Relaxed crystal structures

ZrSi2N4 (Cmce), relaxed in r2SCAN:
{"group": "Cmce", "cell": {"a": 5.655, "b": 10.821, "c": 4.96}, "sites": [["Zr", "4a", 0, 0, 0], ["Si", "8f", 0, 0.3133, 0.893], ["N", "8f", 0, 0.1722, 0.7352], ["N", "8e", 0.25, 0.1029, 0.25]]}

ZrSi2N4 (Pbam), relaxed in r2SCAN:
{"group": "Pbam", "cell": {"a": 4.927, "b": 9.844, "c": 3.041}, "sites": [["Zr", "2a", 0, 0, 0], ["Si", "4h", 0.5131, 0.1819, 0.5], ["N", "4h", 0.1553, 0.1497, 0.5], ["N", "4g", 0.6414, 0.1219, 0]]}

ZrSi2N4 (P21), relaxed in r2SCAN:
{"group": "P2_1", "cell": {"a": 7.693, "b": 8.22, "c": 4.911, "beta": 94.89}, "sites": [["Zr", "2a", 0.4764, 0.0129, 0.2484], ["Zr", "2a", 0.0299, 1, 0.1999], ["Si", "2a", 0.1904, 0.8353, 0.7014], ["Si", "2a", 0.7952, 0.8501, 0.7148], ["Si", "2a", 0.7258, 0.6793, 0.2125], ["Si", "2a", 0.6676, 0.1756, 0.8092], ["N", "2a", 0.2648, 0.1653, 0.4353], ["N", "2a", 0.7151, 0.3326, 0.5996], ["N", "2a", 0.363, 0.4944, 0.3591], ["N", "2a", 0.257, 0.9883, 0.9282], ["N", "2a", 0.1308, 0.3015, 0.9474], ["N", "2a", 0.2061, 0.6509, 0.8781], ["N", "2a", 0.4742, 0.2446, 0.9254], ["N", "2a", 0.9863, 0.913, 0.5915]]}

ZrSi2N4 (P21/c), relaxed in r2SCAN:
{"group": "P2_1/c", "cell": {"a": 7.532, "b": 8.245, "c": 9.864, "beta": 95.06}, "sites": [["Zr", "4e", 0.5376, 0.7634, 0.8515], ["Zr", "4e", 1.0067, 0.7932, 0.8659], ["Si", "4e", 0.2922, 0.8889, 0.113], ["Si", "4e", 0.2981, 0.0977, 0.891], ["Si", "4e", 0.1745, 0.9465, 0.6364], ["Si", "4e", 0.235, 0.055, 0.3697], ["N", "4e", 0.2034, 0.0696, 0.0426], ["N", "4e", 0.2728, 0.9139, 0.8027], ["N", "4e", 0.2832, 0.0807, 0.5408], ["N", "4e", 0.371, 0.9342, 0.2803], ["N", "4e", 0.1371, 0.7422, 0.0672], ["N", "4e", 0.2296, 0.2571, 0.7853], ["N", "4e", 0.4905, 0.8359, 0.0514], ["N", "4e", -0.0278, 1.0288, 0.6727]]}

ZrSi2N4 (P6122), relaxed in r2SCAN:
{"group": "P6_122", "cell": {"a": 4.899, "c": 22.955}, "sites": [["Zr", "6b", 0.9897, 0.9794, 0.25], ["Si", "12c", 0.3126, 0.6336, 0.183], ["N", "6a", 0.6842, 0, 0], ["N", "12c", 0.353, 0.0011, 0.1907], ["N", "6b", 0.2286, 0.4572, 0.25]]}

ZrSi2N4 (R-3), relaxed in r2SCAN:
{"group": "R-3", "cell": {"a": 13.637, "c": 9.431}, "sites": [["Zr", "18f", 0.166, 0.9744, 0.7467], ["Si", "18f", 0.2022, 0.9861, 0.4183], ["Si", "18f", 0.2061, 0.9893, 0.0791], ["N", "18f", 0.1813, 0.1392, 0.7521], ["N", "18f", 0.3292, 0.0021, 0.7475], ["N", "18f", 0.122, 0.8981, 0.949], ["N", "18f", 0.1168, 0.8962, 0.5457]]}

ZrSi2N4 (P61), relaxed in r2SCAN:
{"group": "P6_1", "cell": {"a": 7.774, "c": 9.656}, "sites": [["Zr", "6a", 0.1283, 0.7107, 0], ["Si", "6a", 0.1724, 0.7842, 0.3575], ["Si", "6a", 0.1468, 0.7489, 0.6655], ["N", "6a", 0.314, -0.0006, 0.9728], ["N", "6a", 0.3083, 0.0407, 0.3732], ["N", "6a", 0.3332, 0.0117, 0.6705], ["N", "6a", 0.3616, 0.6521, 0.0093]]}

ZrSi2N4 (Cc), relaxed in r2SCAN:
{"group": "Cc", "cell": {"a": 8.435, "b": 13.829, "c": 5.93, "beta": 85.73}, "sites": [["Zr", "4a", 0.295, 0.202, 0.655], ["Zr", "4a", 0.8465, 0.9213, 0.4368], ["Si", "4a", 0.5295, 0.0402, 0.6533], ["Si", "4a", 0.6735, 0.2439, 0.6535], ["Si", "4a", 0.2119, 0.9672, 0.4754], ["Si", "4a", 0.4661, 0.6407, 0.4509], ["N", "4a", 0.614, 0.9785, 0.4146], ["N", "4a", 0.1903, 0.8429, 0.4688], ["N", "4a", 0.1339, 0.2087, 0.4166], ["N", "4a", 0.3183, 0.0156, 0.6979], ["N", "4a", 0.8462, 0.178, 0.6807], ["N", "4a", 0.3515, 0.3439, 0.7242], ["N", "4a", 0.53, 0.1619, 0.5895], ["N", "4a", 0.0258, 0.0231, 0.5013]]}

ZrSi2N4 (Cc), relaxed in r2SCAN:
{"group": "Cc", "cell": {"a": 8.12, "b": 14.793, "c": 5.642, "beta": 95.73}, "sites": [["Zr", "4a", 0.525, 0.0609, 0.665], ["Zr", "4a", 0.452, 0.6055, 0.5513], ["Si", "4a", 0.2893, 0.2255, 0.7338], ["Si", "4a", 0.6631, 0.2549, 0.7285], ["Si", "4a", 0.212, 0.9448, 0.5284], ["Si", "4a", 0.8167, 0.904, 0.5183], ["N", "4a", 0.6641, 0.9825, 0.4691], ["N", "4a", 0.2366, 0.8259, 0.5053], ["N", "4a", 0.1491, 0.1902, 0.4993], ["N", "4a", 0.3029, 1.0003, 0.7917], ["N", "4a", 0.7929, 0.163, 0.7711], ["N", "4a", 0.3043, 0.3417, 0.7703], ["N", "4a", 0.4805, 0.1984, 0.6512], ["N", "4a", 0.0003, 0.9628, 0.4889]]}

ZrSi2N4 (Cc), relaxed in r2SCAN:
{"group": "Cc", "cell": {"a": 8.132, "b": 14.612, "c": 5.74, "beta": 90.49}, "sites": [["Zr", "4a", 0, 0.0719, 0], ["Zr", "4a", 0.1551, 0.2402, 0.6132], ["Si", "4a", 0.0351, 0.2988, 0.1547], ["Si", "4a", 0.1297, 0.4708, 0.3851], ["Si", "4a", 0.3235, 0.0381, 0.6105], ["Si", "4a", 0.3564, 0.3595, 0.9554], ["N", "4a", 0.0236, 0.4988, 0.6351], ["N", "4a", 0.1325, 0.3527, 0.3876], ["N", "4a", 0.1788, 0.2972, 0.94], ["N", "4a", 0.2193, 0.011, 0.8727], ["N", "4a", 0.3241, 0.4734, 0.8691], ["N", "4a", 0.3498, 0.1536, 0.5752], ["N", "4a", 0.4742, 0.3545, 0.2045], ["N", "4a", 0.4869, 0.3129, 0.7442]]}

ZrSi2N4 (P31), relaxed in r2SCAN:
{"group": "P3_1", "cell": {"a": 7.883, "c": 9.445}, "sites": [["Zr", "3a", 0.149, 0.7239, 0], ["Zr", "3a", 0.7338, 0.5857, 0.4945], ["Si", "3a", 0.1613, 0.7843, 0.3299], ["Si", "3a", 0.1622, 0.749, 0.642], ["Si", "3a", 0.7869, 0.6149, 0.8271], ["Si", "3a", 0.7441, 0.5906, 0.1597], ["N", "3a", 0.327, 0.0157, 0.0221], ["N", "3a", 0.3059, 0.0484, 0.3261], ["N", "3a", 0.359, -0.0108, 0.6324], ["N", "3a", 0.0329, 0.7165, 0.4886], ["N", "3a", -0.0101, 0.6675, 0.1947], ["N", "3a", 0.0403, 0.7289, 0.7987], ["N", "3a", 0.3798, 0.6662, -0.0218], ["N", "3a", 0.6614, 0.2954, 0.4926]]}

ZrSi2N4 (Pbca), relaxed in r2SCAN:
{"group": "Pbca", "cell": {"a": 5.507, "b": 14.464, "c": 7.875}, "sites": [["Zr", "8c", 0.005, 0.2278, 0.0931], ["Si", "8c", 0.0909, 0.5894, 0.1612], ["Si", "8c", 0.1811, 0.5942, 0.7731], ["N", "8c", 0.0772, 0.0253, 0.7174], ["N", "8c", 0.1586, 0.6922, 0.6512], ["N", "8c", 0.1902, 0.1385, 0.2975], ["N", "8c", 0.1972, 0.6392, 0.9759]]}

TiSi2N4 (R-3), relaxed in r2SCAN:
{"group": "R-3", "cell": {"a": 13.503, "c": 9.147}, "sites": [["Ti", "18f", 0.188, 0.9765, 0.7517], ["Si", "18f", 0.1933, 0.9841, 0.4165], ["Si", "18f", 0.1951, 0.9789, 0.0833], ["N", "18f", 0.2023, 0.126, 0.7499], ["N", "18f", 0.3405, 0.0038, 0.7503], ["N", "18f", 0.117, 0.8992, 0.9338], ["N", "18f", 0.119, 0.9092, 0.569]]}

TiSi2N4 (Pbca), relaxed in r2SCAN:
{"group": "Pbca", "cell": {"a": 5.385, "b": 14.062, "c": 7.731}, "sites": [["Ti", "8c", 0.0047, 0.2272, 0.0826], ["Si", "8c", 0.0855, 0.5969, 0.1595], ["Si", "8c", 0.1836, 0.5939, 0.7674], ["N", "8c", 0.0728, 0.0213, 0.7167], ["N", "8c", 0.1661, 0.6892, 0.6309], ["N", "8c", 0.1946, 0.1484, 0.2929], ["N", "8c", 0.1964, 0.6459, 0.9691]]}
